Relaxed point defects in Ga7BN8 (Cm)

Each is one defect in a periodic cell, named by the atoms that it adds and removes. Nearby atoms may have rearranged, and its site needn't be the most stable one. Unless it was free, the lattice is the bulk crystal's, which may come from another functional.

Tl in place of one Ga atom (B4Ga27N32Tl, charge -3, atomic moments summing to 0.7 μB), loosely relaxed in r2SCAN:
64
Lattice="-5.0464 6.2154 5.3808 5.0464 6.2154 -5.3808 -5.0805 6.2154 -5.3913" pbc="T T T"
Ga 0.013 10.864 -7.958
N -1.892 10.504 -7.784
N -1.892 14.357 -7.784
Ga -2.41 12.43 -7.352
B -2.457 9.24 -7.086
N 0.737 9.297 -7.126
N -1.94 9.256 -5.505
N -1.782 12.43 -5.46
Ga 5.015 6.215 -5.375
Ga -4.943 9.273 -5.377
Ga 0.012 9.307 -5.363
Ga -5.053 12.431 -5.392
Ga -4.944 15.588 -5.377
N -2.113 6.215 -5.271
N -4.404 10.862 -4.515
Ga -2.465 10.894 -4.539
N 0.692 10.871 -4.473
N -4.404 13.999 -4.514
Ga -2.464 13.966 -4.539
N -4.454 7.747 -4.387
N -4.454 17.113 -4.387
Ga 2.655 7.615 -4.326
Ga -2.527 7.755 -4.348
N 0.744 7.949 -4.303
Ga -4.952 10.877 -2.667
Ga 0.119 10.875 -2.656
N -1.82 10.993 -2.68
N -1.82 13.868 -2.68
Ga -4.952 13.984 -2.667
Ga 0.116 4.637 -2.56
Ga -5.034 7.781 -2.577
Ga 0.116 7.794 -2.56
N -1.872 4.827 -2.475
N -1.872 7.603 -2.475
N -6.934 10.761 -2.547
N -6.934 14.1 -2.547
N -3.904 12.43 -2.231
B -2.385 12.43 -1.968
N -4.086 6.215 -1.762
N 0.972 3.038 -1.721
Ga -2.422 3.054 -1.718
B -2.457 6.215 -1.709
N 0.755 6.215 -1.738
N -4.309 9.348 -1.746
B -7.503 9.406 -1.705
Ga -2.422 9.376 -1.719
N 0.972 9.393 -1.721
Ga -7.531 12.43 -1.723
N -1.939 12.43 -0.455
N -1.924 6.215 -0.143
N -6.987 9.39 -0.124
Tl -4.919 12.431 -0.114
Ga -4.905 6.215 -0.006
Ga -5.034 9.338 0.017
N -1.771 3.031 0.061
N -1.771 9.399 0.06
Ga -2.432 4.595 0.94
N -4.354 7.774 0.909
Ga -2.432 7.836 0.941
Ga -7.574 10.891 1.033
N -4.303 10.697 1.077
Ga -2.392 11.031 1.055
Ga -4.927 7.771 2.725
N -4.339 6.215 3.608

Fe in place of one Ga atom (B4FeGa27N32, charge -1, atomic moments summing to 3.8 μB), loosely relaxed in r2SCAN:
64
Lattice="-5.0464 6.2154 5.3808 5.0464 6.2154 -5.3808 -5.0805 6.2154 -5.3913" pbc="T T T"
N -1.903 10.73 -7.978
Ga 0.07 10.876 -8.009
N -1.914 14.16 -7.93
B -2.485 9.347 -7.163
N 0.708 9.317 -7.142
Ga -2.462 12.43 -7.138
N -1.971 9.384 -5.664
Ga -5.068 6.232 -5.383
N -1.734 6.225 -5.371
Ga 0.161 6.212 -5.382
Ga -4.906 9.32 -5.381
Ga -0.053 9.31 -5.394
Ga -5.083 12.425 -5.387
N -1.776 12.438 -5.369
Ga -4.907 15.542 -5.379
Ga -2.466 10.883 -4.474
N -4.4 13.955 -4.45
Ga -2.469 13.957 -4.455
N -4.446 7.754 -4.435
Fe -2.445 7.829 -4.386
N 0.663 7.797 -4.437
Ga 2.595 7.799 -4.445
N 0.647 10.835 -4.44
N -4.403 10.905 -4.444
N -4.394 17.125 -4.449
Ga 0.08 4.662 -2.624
Ga 0.062 7.748 -2.614
Ga -4.979 7.767 -2.623
Ga -4.984 10.869 -2.624
Ga 0.082 10.878 -2.616
N -1.891 11.048 -2.556
N -1.889 13.805 -2.554
Ga -4.985 13.984 -2.63
N -6.955 14.163 -2.576
N -1.89 4.819 -2.538
N -6.961 10.702 -2.544
N -1.879 7.53 -2.439
N 0.946 3.113 -1.786
N -4.112 6.206 -1.762
B -7.541 9.326 -1.757
N -4.338 9.321 -1.751
Ga -2.441 9.29 -1.77
N 0.946 9.318 -1.771
N -4.103 12.428 -1.791
B -2.465 12.424 -1.778
Ga -2.45 3.101 -1.75
B -2.461 6.211 -1.732
N 0.731 6.202 -1.742
Ga -7.502 12.454 -1.726
N -7.015 9.33 -0.174
N -1.947 12.434 -0.187
N -1.952 6.188 -0.132
N -1.763 3.106 0.018
Ga -4.898 6.208 0.01
Ga -5.066 9.325 -0.005
N -1.752 9.325 0.013
N -4.385 7.796 0.937
Ga -2.448 7.798 0.926
N -4.377 10.843 0.937
Ga -2.447 10.853 0.91
Ga -7.505 10.954 0.933
Ga -2.464 4.614 0.952
Ga -4.959 7.767 2.761
N -4.316 6.215 3.63

Fe in place of one Ga atom (B4FeGa27N32, charge +1, atomic moments summing to 3.8 μB), loosely relaxed in r2SCAN:
64
Lattice="-5.0464 6.2154 5.3808 5.0464 6.2154 -5.3808 -5.0805 6.2154 -5.3913" pbc="T T T"
Ga 0.063 10.867 -8.028
N -1.87 14.213 -7.957
N -1.904 10.705 -7.937
B -2.489 9.314 -7.138
N 0.713 9.335 -7.133
Ga -2.448 12.42 -7.13
N -1.976 9.318 -5.55
N -1.779 6.222 -5.363
Ga 0.148 6.217 -5.367
Ga -4.915 9.328 -5.373
Ga -0.022 9.324 -5.385
Ga -5.071 12.431 -5.389
N -1.761 12.44 -5.371
Ga -4.909 15.535 -5.384
Ga 2.594 7.807 -4.48
Ga -2.466 10.913 -4.456
N 0.664 10.858 -4.456
Ga -2.475 13.958 -4.453
N -4.398 17.118 -4.453
N -4.429 7.708 -4.414
Ga -2.46 7.732 -4.43
N 0.67 7.802 -4.443
N -4.397 10.9 -4.439
N -4.403 13.955 -4.444
Ga 0.097 4.667 -2.612
Fe -5.006 7.74 -2.61
Ga 0.102 7.777 -2.621
Ga -4.999 10.871 -2.632
Ga 0.077 10.884 -2.626
N -1.905 11.042 -2.551
N -1.899 13.809 -2.552
Ga -4.982 13.989 -2.625
N -1.879 4.842 -2.544
N -1.866 7.597 -2.543
N -6.96 10.717 -2.548
N -6.952 14.163 -2.548
Ga -2.441 3.113 -1.752
N 0.954 3.102 -1.758
B -2.421 6.223 -1.759
N 0.748 6.227 -1.752
N -4.067 6.265 -1.804
N -4.366 9.268 -1.751
N 0.96 9.335 -1.776
B -7.541 9.374 -1.752
N -4.117 12.415 -1.772
B -2.48 12.425 -1.76
Ga -2.437 9.306 -1.748
Ga -7.514 12.445 -1.747
N -1.939 6.218 -0.174
N -7.019 9.337 -0.178
N -1.954 12.427 -0.176
N -1.751 3.115 0.013
Ga -4.884 6.236 0.017
Ga -5.083 9.324 0.024
N -1.758 9.324 0.017
Ga -0.014 12.403 -0.018
Ga -2.448 4.634 0.931
N -4.377 7.808 0.947
Ga -2.443 7.806 0.941
N -4.384 10.847 0.941
Ga -2.454 10.842 0.93
Ga -7.513 10.918 0.934
Ga -4.97 7.768 2.765
N -4.324 6.217 3.627

Fe in place of one Ga atom (B4FeGa27N32, charge +3, atomic moments summing to 1.9 μB), loosely relaxed in r2SCAN:
64
Lattice="-5.0464 6.2154 5.3808 5.0464 6.2154 -5.3808 -5.0805 6.2154 -5.3913" pbc="T T T"
N -1.486 13.653 -8.205
Ga 0.025 10.817 -8.025
N -1.919 10.621 -7.947
B -2.489 9.297 -7.15
N 0.719 9.324 -7.118
Ga -2.431 12.277 -7.11
N -1.964 9.337 -5.549
Ga 0.154 6.224 -5.359
Ga -0.005 9.332 -5.371
Ga -4.912 9.36 -5.382
N -1.783 12.456 -5.365
N -1.774 6.239 -5.35
Ga -4.961 15.551 -5.348
Ga 2.625 7.741 -4.57
Ga -2.487 10.923 -4.452
Ga -2.514 13.973 -4.459
N -4.351 7.734 -4.381
Ga -2.36 7.771 -4.425
N 0.717 7.808 -4.413
N -4.423 10.914 -4.429
N 0.655 10.877 -4.449
N -4.43 13.97 -4.448
N -4.411 17.137 -4.43
Fe -4.866 7.659 -2.691
Ga 0.101 4.672 -2.619
Ga 0.163 7.801 -2.594
Ga -5.023 10.886 -2.629
Ga 0.037 10.937 -2.635
N -1.93 11.04 -2.564
N -1.917 13.818 -2.566
Ga -4.986 13.984 -2.621
N -6.957 14.166 -2.558
N -1.874 4.855 -2.514
N -1.823 7.606 -2.53
N -6.996 10.743 -2.49
N -4.42 9.179 -1.851
N 0.948 3.101 -1.753
N 0.781 6.233 -1.754
N -4.091 6.261 -1.82
Ga -2.434 9.307 -1.767
N -4.129 12.404 -1.771
B -2.491 12.413 -1.785
Ga -2.437 3.112 -1.739
B -2.375 6.23 -1.747
N 0.963 9.428 -1.728
Ga -7.532 12.524 -1.722
B -7.699 9.767 -1.524
N -1.956 6.217 -0.17
N -7.058 9.404 -0.178
N -1.952 12.387 -0.224
N -1.742 3.105 0.048
Ga -4.92 6.244 0.035
Ga -0.001 6.231 -0.004
Ga -5.116 9.32 -0.007
N -1.798 9.319 0.001
Ga -0.027 12.395 -0.015
Ga -2.47 4.631 0.946
N -4.404 7.824 0.925
Ga -2.466 7.804 0.939
N -4.405 10.831 0.916
Ga -2.478 10.827 0.921
Ga -7.528 10.981 1.002
Ga -4.996 7.791 2.753
N -4.337 6.255 3.638

Fe in place of one Ga atom (B4FeGa27N32, charge -3, atomic moments summing to 3.7 μB), loosely relaxed in r2SCAN:
64
Lattice="-5.0464 6.2154 5.3808 5.0464 6.2154 -5.3808 -5.0805 6.2154 -5.3913" pbc="T T T"
Ga 0.025 10.934 -7.994
N -1.91 10.517 -7.858
N -2.044 14.423 -7.829
Ga -2.329 12.468 -7.34
B -2.472 9.259 -7.126
N 0.718 9.321 -7.149
N -1.944 9.288 -5.536
Ga 0.179 6.219 -5.378
Ga -4.912 9.287 -5.356
Ga 0.006 9.313 -5.388
Ga -5.046 12.431 -5.414
N -1.767 12.442 -5.433
Ga -4.952 15.575 -5.361
N -1.759 6.225 -5.34
Ga 5.014 6.237 -5.349
N -4.352 7.732 -4.472
N -4.401 10.903 -4.465
Ga -2.466 10.909 -4.527
N -4.408 13.972 -4.466
Ga -2.468 13.972 -4.525
Ga -2.464 7.736 -4.388
N 0.68 7.799 -4.44
N 0.665 10.854 -4.441
N -4.389 17.128 -4.431
Ga 2.663 7.679 -4.33
Ga 0.139 4.663 -2.609
Fe -5.225 7.566 -2.645
Ga 0.141 7.783 -2.602
Ga -4.992 10.836 -2.634
Ga 0.044 10.907 -2.629
N -1.917 11.041 -2.625
N -1.903 13.825 -2.624
Ga -4.98 13.987 -2.636
N -1.835 4.82 -2.511
N -1.838 7.591 -2.503
N -6.973 10.787 -2.535
N -6.954 14.114 -2.545
N 0.949 3.076 -1.759
N 0.794 6.217 -1.753
N -4.364 9.294 -1.783
N -4.124 12.428 -1.815
B -2.474 12.419 -1.838
Ga -2.438 3.089 -1.729
N -3.998 6.157 -1.738
B -2.441 6.2 -1.712
Ga -2.49 9.317 -1.744
B -7.577 9.431 -1.728
N 0.889 9.399 -1.739
Ga -7.526 12.449 -1.722
N -1.946 12.424 -0.36
N -1.91 6.214 -0.134
N -7.021 9.391 -0.133
N -1.764 3.063 0.048
Ga -4.878 6.227 -0.035
Ga -5.056 9.332 -0.043
N -1.791 9.373 0.043
N -4.383 7.803 0.937
Ga -2.449 7.821 0.943
N -4.377 10.848 0.938
Ga -2.443 4.611 0.954
Ga -7.505 10.931 0.987
Ga -2.42 10.979 1.008
Ga -4.977 7.766 2.754
N -4.335 6.223 3.63

Fe in place of one Ga atom (B4FeGa27N32, charge -2, atomic moments summing to 3.1 μB), loosely relaxed in r2SCAN:
64
Lattice="-5.0464 6.2154 5.3808 5.0464 6.2154 -5.3808 -5.0805 6.2154 -5.3913" pbc="T T T"
N -1.909 10.725 -8.017
Ga 0.062 10.87 -8.016
N -1.908 14.15 -7.912
B -2.483 9.334 -7.199
N 0.708 9.318 -7.142
Ga -2.455 12.407 -7.125
N -1.942 9.383 -5.741
Ga -5.051 6.243 -5.375
Ga 0.119 6.223 -5.373
N -1.777 6.252 -5.353
Ga -4.888 9.299 -5.367
Ga -0.046 9.311 -5.384
Ga -4.929 15.537 -5.392
N -1.794 12.388 -5.343
Ga -2.476 13.935 -4.452
N -4.41 13.954 -4.456
N -4.404 17.111 -4.455
N -4.411 7.74 -4.435
N 0.68 7.792 -4.432
Ga 2.607 7.795 -4.427
Ga -2.468 10.787 -4.403
N 0.653 10.834 -4.428
N -4.416 10.903 -4.44
Fe -2.311 8.04 -4.281
Ga 0.081 4.659 -2.628
Ga 0.062 7.749 -2.611
Ga -4.958 7.766 -2.639
Ga -4.982 10.872 -2.616
Ga 0.059 10.885 -2.607
Ga -4.992 13.987 -2.633
N -6.962 14.154 -2.619
N -1.891 4.799 -2.54
N -6.961 10.7 -2.53
N -1.89 11.159 -2.499
N -1.893 13.835 -2.549
N -1.856 7.461 -2.412
Ga -2.441 9.3 -1.911
N 0.944 3.11 -1.793
N -4.119 6.192 -1.761
N 0.949 9.319 -1.771
N -4.118 12.445 -1.775
B -2.457 12.459 -1.752
Ga -2.449 3.104 -1.743
B -2.457 6.18 -1.734
N 0.738 6.195 -1.741
B -7.541 9.322 -1.746
N -4.346 9.321 -1.744
Ga -7.508 12.466 -1.713
N -7.023 9.319 -0.166
N -1.941 12.456 -0.171
N -1.953 6.168 -0.131
N -1.774 9.32 -0.057
N -1.76 3.104 0.027
Ga -4.915 6.193 0.01
Ga -0.003 6.198 0.003
Ga -5.075 9.322 -0.01
N -4.398 7.788 0.928
Ga -2.458 7.797 0.878
N -4.386 10.845 0.929
Ga -2.451 10.85 0.864
Ga -7.515 10.967 0.931
Ga -2.46 4.61 0.969
Ga -4.963 7.768 2.758
N -4.317 6.222 3.628

Fe in place of one Ga atom (B4FeGa27N32, atomic moments summing to 4.6 μB), loosely relaxed in r2SCAN:
64
Lattice="-5.0464 6.2154 5.3808 5.0464 6.2154 -5.3808 -5.0805 6.2154 -5.3913" pbc="T T T"
Ga 0.065 10.876 -8.004
N -1.908 10.713 -7.948
N -1.906 14.158 -7.939
B -2.489 9.332 -7.151
N 0.709 9.322 -7.139
Ga -2.463 12.432 -7.136
N -1.968 9.343 -5.594
N -1.771 6.213 -5.374
Ga 0.16 6.213 -5.375
Ga -4.899 9.323 -5.383
Ga -0.021 9.322 -5.391
N -1.77 12.437 -5.371
Ga -4.906 15.538 -5.379
Ga -2.469 10.916 -4.457
Ga -2.469 13.955 -4.453
N -4.4 7.731 -4.449
Fe -2.454 7.759 -4.441
N 0.657 7.798 -4.44
Ga 2.591 7.802 -4.446
N 0.661 10.844 -4.441
N -4.399 10.905 -4.445
N -4.399 13.954 -4.447
N -4.403 17.122 -4.445
Ga 0.082 4.664 -2.619
Ga -4.974 7.768 -2.62
Ga 0.083 7.761 -2.614
N -6.956 10.706 -2.551
Ga -4.982 10.873 -2.625
Ga 0.083 10.876 -2.621
N -1.892 11.045 -2.553
Ga -4.982 13.987 -2.629
N -6.954 14.161 -2.558
N -1.891 4.832 -2.543
N -1.889 7.577 -2.513
N -1.894 13.809 -2.55
N 0.952 3.109 -1.778
N -4.11 6.213 -1.772
B -2.469 6.217 -1.75
B -7.537 9.329 -1.761
N -4.339 9.323 -1.754
N 0.953 9.323 -1.771
Ga -7.517 12.44 -1.758
N -4.112 12.431 -1.782
B -2.475 12.434 -1.764
Ga -2.447 3.106 -1.746
N 0.728 6.211 -1.746
Ga -2.449 9.32 -1.743
N -1.949 6.209 -0.159
N -7.013 9.329 -0.177
N -1.953 12.432 -0.175
N -1.75 3.102 0.02
Ga -4.889 6.214 0.01
Ga -0.002 6.214 0.003
Ga -5.066 9.323 -0.005
N -1.752 9.323 0.02
Ga -0.003 12.424 -0.005
Ga -2.452 4.624 0.936
N -4.383 7.8 0.939
Ga -2.45 7.801 0.933
N -4.386 10.846 0.94
Ga -2.452 10.846 0.928
Ga -7.521 10.918 0.94
Ga -4.965 7.767 2.759
N -4.325 6.214 3.627

Fe in place of one Ga atom (B4FeGa27N32, charge +2, atomic moments summing to 2.8 μB), loosely relaxed in r2SCAN:
64
Lattice="-5.0464 6.2154 5.3808 5.0464 6.2154 -5.3808 -5.0805 6.2154 -5.3913" pbc="T T T"
N -1.591 13.658 -8.275
Ga 0.046 10.851 -8.005
N -1.913 10.621 -7.933
B -2.486 9.3 -7.143
N 0.717 9.324 -7.12
Ga -2.429 12.304 -7.133
N -1.969 9.329 -5.543
Ga 0.144 6.22 -5.358
Ga -4.921 9.344 -5.37
Ga -0.016 9.329 -5.374
Ga -5.071 12.437 -5.381
N -1.771 12.453 -5.375
N -1.783 6.241 -5.338
Ga -4.947 15.549 -5.332
Ga 2.597 7.73 -4.573
Ga -2.48 10.918 -4.456
Ga -2.496 13.966 -4.458
N -4.386 7.728 -4.401
Ga -2.402 7.765 -4.401
N 0.688 7.808 -4.425
N -4.416 10.905 -4.425
N 0.659 10.866 -4.442
N -4.411 13.964 -4.44
N -4.408 17.139 -4.423
Fe -4.931 7.662 -2.669
Ga 0.103 4.668 -2.608
Ga 0.158 7.793 -2.596
Ga -5.004 10.854 -2.617
Ga 0.044 10.929 -2.632
N -1.92 11.031 -2.568
N -1.912 13.813 -2.562
Ga -4.98 13.98 -2.617
N -1.867 4.848 -2.504
N -1.822 7.602 -2.513
N -6.987 10.736 -2.479
N -6.952 14.159 -2.548
N -4.043 6.255 -1.784
N -4.37 9.196 -1.804
N -4.131 12.4 -1.77
B -2.486 12.402 -1.78
Ga -2.439 3.111 -1.736
N 0.948 3.099 -1.746
B -2.393 6.221 -1.717
N 0.774 6.23 -1.742
Ga -2.431 9.304 -1.747
N 0.97 9.419 -1.717
Ga -7.529 12.517 -1.714
B -7.688 9.756 -1.517
N -7.043 9.404 -0.168
N -1.959 12.382 -0.243
N -1.935 6.21 -0.143
N -1.754 3.102 0.044
Ga -4.896 6.24 0.029
Ga -5.087 9.32 0
N -1.778 9.318 0.02
Ga -0.033 12.407 -0.006
N -4.395 7.818 0.944
Ga -2.456 7.8 0.949
N -4.396 10.839 0.932
Ga -2.466 10.833 0.93
Ga -2.463 4.621 0.958
Ga -7.526 10.979 1.012
Ga -4.988 7.783 2.765
N -4.333 6.242 3.643

V in place of one Ga atom (B4Ga27N32V, charge +2), loosely relaxed in r2SCAN:
64
Lattice="-5.0464 6.2154 5.3808 5.0464 6.2154 -5.3808 -5.0805 6.2154 -5.3913" pbc="T T T"
N -1.55 13.644 -8.213
Ga 0.031 10.827 -8.008
N -1.92 10.619 -7.941
B -2.486 9.304 -7.159
N 0.721 9.318 -7.124
Ga -2.436 12.297 -7.13
N -1.956 9.339 -5.556
N -1.772 6.236 -5.352
Ga 0.155 6.227 -5.364
Ga -0.003 9.333 -5.378
Ga -4.908 9.358 -5.396
N -1.783 12.454 -5.371
Ga -4.955 15.554 -5.342
Ga 2.616 7.736 -4.536
Ga -2.484 10.922 -4.456
Ga -2.505 13.971 -4.46
N -4.337 7.747 -4.438
Ga -2.37 7.775 -4.44
N 0.698 7.811 -4.414
N -4.42 10.914 -4.434
N 0.659 10.868 -4.442
N -4.422 13.97 -4.448
N -4.414 17.145 -4.428
V -4.875 7.646 -2.702
Ga 0.101 4.674 -2.621
Ga 0.143 7.799 -2.594
Ga -5.012 10.885 -2.625
Ga 0.038 10.929 -2.636
N -1.926 11.039 -2.568
N -1.909 13.819 -2.567
Ga -4.981 13.983 -2.621
N -6.956 14.159 -2.56
N -1.869 4.844 -2.511
N -1.848 7.605 -2.527
N -6.995 10.743 -2.486
N 0.951 3.108 -1.766
N -4.066 6.22 -1.788
N 0.767 6.236 -1.751
N -4.407 9.228 -1.827
Ga -2.448 9.318 -1.757
N -4.128 12.413 -1.774
B -2.488 12.414 -1.78
Ga -2.437 3.106 -1.735
B -2.403 6.203 -1.726
N 0.965 9.423 -1.722
Ga -7.534 12.518 -1.724
B -7.695 9.762 -1.522
N -1.946 6.21 -0.154
N -7.053 9.409 -0.171
N -1.957 12.397 -0.235
N -1.745 3.097 0.05
Ga -4.913 6.231 0.029
Ga 0.002 6.228 -0.001
Ga -5.102 9.334 -0.012
N -1.789 9.321 0.008
Ga -0.028 12.411 -0.022
N -4.405 7.822 0.922
Ga -2.467 7.802 0.936
N -4.397 10.844 0.922
Ga -2.469 10.836 0.925
Ga -2.466 4.622 0.952
Ga -7.53 10.982 1.008
Ga -4.987 7.792 2.75
N -4.337 6.246 3.629

V in place of one Ga atom (B4Ga27N32V, atomic moments summing to 1.8 μB), loosely relaxed in r2SCAN:
64
Lattice="-5.0464 6.2154 5.3808 5.0464 6.2154 -5.3808 -5.0805 6.2154 -5.3913" pbc="T T T"
N -1.906 10.717 -7.954
Ga 0.067 10.877 -8.005
N -1.91 14.157 -7.943
B -2.49 9.345 -7.161
N 0.713 9.322 -7.142
Ga -2.461 12.432 -7.135
N -1.968 9.363 -5.606
Ga -4.895 9.32 -5.384
Ga -0.026 9.336 -5.399
Ga -5.083 12.428 -5.388
N -1.77 12.44 -5.371
Ga -4.91 15.537 -5.378
N -4.386 7.735 -4.45
Ga -2.474 10.92 -4.461
Ga -2.471 13.954 -4.452
V -2.407 7.747 -4.44
N 0.63 7.801 -4.441
Ga 2.574 7.804 -4.446
N 0.661 10.846 -4.439
N -4.405 10.906 -4.445
N -4.401 13.955 -4.447
N -4.404 17.119 -4.446
Ga 0.08 4.666 -2.621
Ga -4.971 7.767 -2.626
Ga 0.081 7.762 -2.601
N -6.959 10.705 -2.55
Ga -4.985 10.872 -2.627
Ga 0.08 10.877 -2.62
N -1.895 11.048 -2.551
N -1.892 13.809 -2.552
Ga -4.982 13.988 -2.628
N -6.955 14.162 -2.56
N -1.892 4.832 -2.54
N -1.885 7.578 -2.481
N 0.95 3.114 -1.784
N -4.111 6.21 -1.767
B -7.54 9.328 -1.761
N -4.344 9.324 -1.752
N 0.952 9.325 -1.77
Ga -7.519 12.435 -1.766
N -4.111 12.43 -1.786
B -2.471 12.429 -1.771
Ga -2.443 3.104 -1.747
B -2.47 6.213 -1.734
N 0.73 6.21 -1.744
Ga -2.454 9.323 -1.734
N -7.015 9.324 -0.178
N -1.956 12.439 -0.172
N -1.95 6.203 -0.15
N -1.752 3.097 0.021
Ga -4.89 6.217 0.011
Ga -5.067 9.322 -0.003
N -1.754 9.325 0.025
N -6.81 12.41 -0.001
Ga -4.878 12.42 -0.004
Ga 0 12.429 -0.003
Ga -2.452 4.619 0.938
N -4.383 7.8 0.939
Ga -2.45 7.801 0.934
N -4.383 10.845 0.939
Ga -2.449 10.85 0.929
Ga -7.522 10.901 0.94
Ga -4.965 7.77 2.758
N -4.327 6.215 3.625

V in place of one Ga atom (B4Ga27N32V, charge -2, atomic moments summing to 1.8 μB), loosely relaxed in r2SCAN:
64
Lattice="-5.0464 6.2154 5.3808 5.0464 6.2154 -5.3808 -5.0805 6.2154 -5.3913" pbc="T T T"
N -1.92 10.724 -8.041
Ga 0.048 10.87 -8.02
N -1.906 14.153 -7.897
B -2.484 9.341 -7.216
N 0.701 9.324 -7.141
Ga -2.451 12.396 -7.115
N -1.961 9.369 -5.782
Ga 0.132 6.224 -5.383
Ga -5.059 6.255 -5.377
N -1.781 6.251 -5.371
Ga -4.874 9.3 -5.37
Ga -0.074 9.339 -5.393
Ga -5.078 12.404 -5.384
Ga -4.932 15.541 -5.392
N -1.798 12.364 -5.331
N -4.407 13.954 -4.46
N -4.403 17.122 -4.458
N -4.359 7.743 -4.432
N 0.627 7.804 -4.423
Ga 2.581 7.813 -4.397
Ga -2.446 10.726 -4.369
N 0.662 10.836 -4.422
N -4.403 10.897 -4.437
Ga -2.472 13.917 -4.445
V -2.283 7.893 -4.253
Ga 0.077 4.662 -2.63
Ga -4.944 7.77 -2.629
Ga 0.053 7.772 -2.577
Ga -4.971 10.879 -2.614
Ga 0.026 10.88 -2.609
Ga -5.004 13.999 -2.64
N -6.971 14.149 -2.648
N -1.898 4.78 -2.536
N -6.954 10.701 -2.52
N -1.898 11.268 -2.464
N -1.894 13.869 -2.542
N -1.871 7.379 -2.399
Ga -2.406 9.362 -1.992
N 0.937 3.112 -1.805
N -4.125 6.177 -1.753
N 0.968 9.328 -1.758
N -4.127 12.473 -1.774
Ga -2.455 3.106 -1.729
B -2.464 6.143 -1.715
N 0.739 6.198 -1.743
B -7.533 9.325 -1.731
N -4.326 9.328 -1.747
Ga -7.515 12.464 -1.743
B -2.453 12.514 -1.746
N -1.952 6.143 -0.124
N -7.015 9.318 -0.149
N -1.775 9.322 -0.106
N -1.95 12.495 -0.141
N -1.756 3.095 0.04
Ga -4.924 6.188 0.017
Ga -5.063 9.323 -0.015
Ga -2.451 7.799 0.842
Ga -2.446 10.85 0.842
N -4.391 7.787 0.919
Ga -7.517 10.943 0.931
N -4.386 10.853 0.924
Ga -2.453 4.602 0.983
Ga -4.965 7.772 2.748
N -4.321 6.225 3.629

V in place of one Ga atom (B4Ga27N32V, charge -4, atomic moments summing to 1.8 μB), loosely relaxed in r2SCAN:
64
Lattice="-5.0464 6.2154 5.3808 5.0464 6.2154 -5.3808 -5.0805 6.2154 -5.3913" pbc="T T T"
Ga -0.064 12.412 -10.717
N -2.037 14.415 -8.056
Ga -0.024 11.052 -8.017
N -1.978 10.477 -7.873
Ga -2.254 12.433 -7.287
N 0.701 9.398 -7.179
B -2.518 9.245 -7.125
N -1.97 9.293 -5.514
Ga -4.945 9.314 -5.386
Ga -0.011 9.342 -5.437
Ga -4.992 12.462 -5.42
N -1.779 12.502 -5.368
Ga -4.908 15.563 -5.376
N -1.812 6.158 -5.309
N -4.398 7.745 -4.465
N 0.643 7.799 -4.495
Ga 2.597 7.8 -4.52
N -4.401 10.905 -4.463
Ga -2.465 10.941 -4.483
N 0.654 10.863 -4.453
Ga -2.465 7.712 -4.391
N -4.386 13.98 -4.445
Ga -2.422 14.133 -4.389
N -4.369 17.113 -4.438
V -5.186 7.584 -2.66
Ga 0.086 4.673 -2.601
Ga 0.152 7.786 -2.635
N -6.99 10.796 -2.641
Ga -5.013 10.837 -2.637
Ga 0.037 10.909 -2.634
N -1.929 11.002 -2.56
Ga -4.965 14.018 -2.615
N -1.827 7.671 -2.514
N -1.936 13.601 -2.475
N -6.961 14.097 -2.498
N -1.822 5.072 -2.422
Ga -2.414 3.152 -2.016
B -7.558 9.415 -1.884
N 0.856 6.239 -1.778
N -4.373 9.289 -1.777
N 0.891 9.391 -1.796
N -4.162 12.399 -1.781
B -2.487 12.353 -1.754
N 0.929 3.067 -1.747
N -3.967 6.262 -1.675
B -2.392 6.308 -1.676
Ga -2.494 9.318 -1.731
Ga -7.544 12.409 -1.707
N -7.029 9.372 -0.405
N -1.981 12.379 -0.202
N -1.789 3.12 -0.115
N -1.863 6.284 -0.105
Ga -4.892 6.254 0.005
Ga -5.115 9.323 -0.021
N -1.768 9.335 0.041
Ga -4.934 12.404 0.007
Ga -2.444 4.649 0.848
N -4.381 10.84 0.945
N -4.372 7.816 0.976
Ga -2.439 7.819 0.995
Ga -2.441 10.857 1.019
Ga -7.463 10.737 1.062
Ga -5.063 7.77 2.777
N -4.356 6.217 3.65

V in place of one Ga atom (B4Ga27N32V, charge -3, atomic moments summing to 2.6 μB), loosely relaxed in r2SCAN:
64
Lattice="-5.0464 6.2154 5.3808 5.0464 6.2154 -5.3808 -5.0805 6.2154 -5.3913" pbc="T T T"
N -1.92 10.739 -8.074
Ga 0.047 10.874 -8.023
N -1.909 14.15 -7.888
B -2.474 9.356 -7.25
N 0.705 9.325 -7.148
Ga -2.448 12.389 -7.109
N -1.941 9.396 -5.855
N -1.77 6.209 -5.381
Ga 0.121 6.225 -5.383
Ga -5.056 6.26 -5.377
Ga -4.869 9.302 -5.369
Ga -0.083 9.348 -5.394
Ga -5.079 12.405 -5.382
Ga -4.934 15.542 -5.393
N -1.802 12.346 -5.32
N -4.406 13.955 -4.458
N -4.401 17.122 -4.458
N -4.391 7.747 -4.434
N 0.622 7.805 -4.422
Ga 2.579 7.816 -4.385
N 0.67 10.838 -4.418
N -4.411 10.902 -4.433
Ga -2.471 13.905 -4.443
V -2.271 7.976 -4.309
Ga -2.442 10.685 -4.339
N -6.974 14.151 -2.666
Ga 0.08 4.667 -2.636
Ga -4.934 7.764 -2.633
Ga 0.019 7.767 -2.576
Ga -4.968 10.879 -2.608
Ga 0.004 10.871 -2.61
Ga -5.01 14 -2.639
N -1.889 4.779 -2.53
N -6.954 10.684 -2.511
N -1.891 13.878 -2.541
N -1.905 11.284 -2.431
N -1.864 7.372 -2.337
Ga -2.401 9.313 -2.022
N 0.936 3.115 -1.817
N 0.966 9.324 -1.755
N -4.128 12.482 -1.771
Ga -2.455 3.111 -1.727
B -2.444 6.148 -1.7
N -4.125 6.171 -1.747
N 0.745 6.196 -1.74
B -7.535 9.316 -1.725
N -4.329 9.325 -1.742
Ga -7.507 12.466 -1.733
B -2.449 12.525 -1.73
N -1.95 6.132 -0.097
N -7.019 9.3 -0.143
N -1.776 9.328 -0.104
N -1.954 12.512 -0.139
N -1.762 3.098 0.041
Ga -4.928 6.181 0.019
Ga -5.071 9.321 -0.015
Ga -2.448 7.798 0.833
Ga -2.445 10.861 0.82
N -4.391 7.785 0.915
N -4.382 10.852 0.919
Ga -7.512 10.956 0.939
Ga -2.449 4.598 1.001
Ga -4.961 7.768 2.747
N -4.317 6.22 3.625
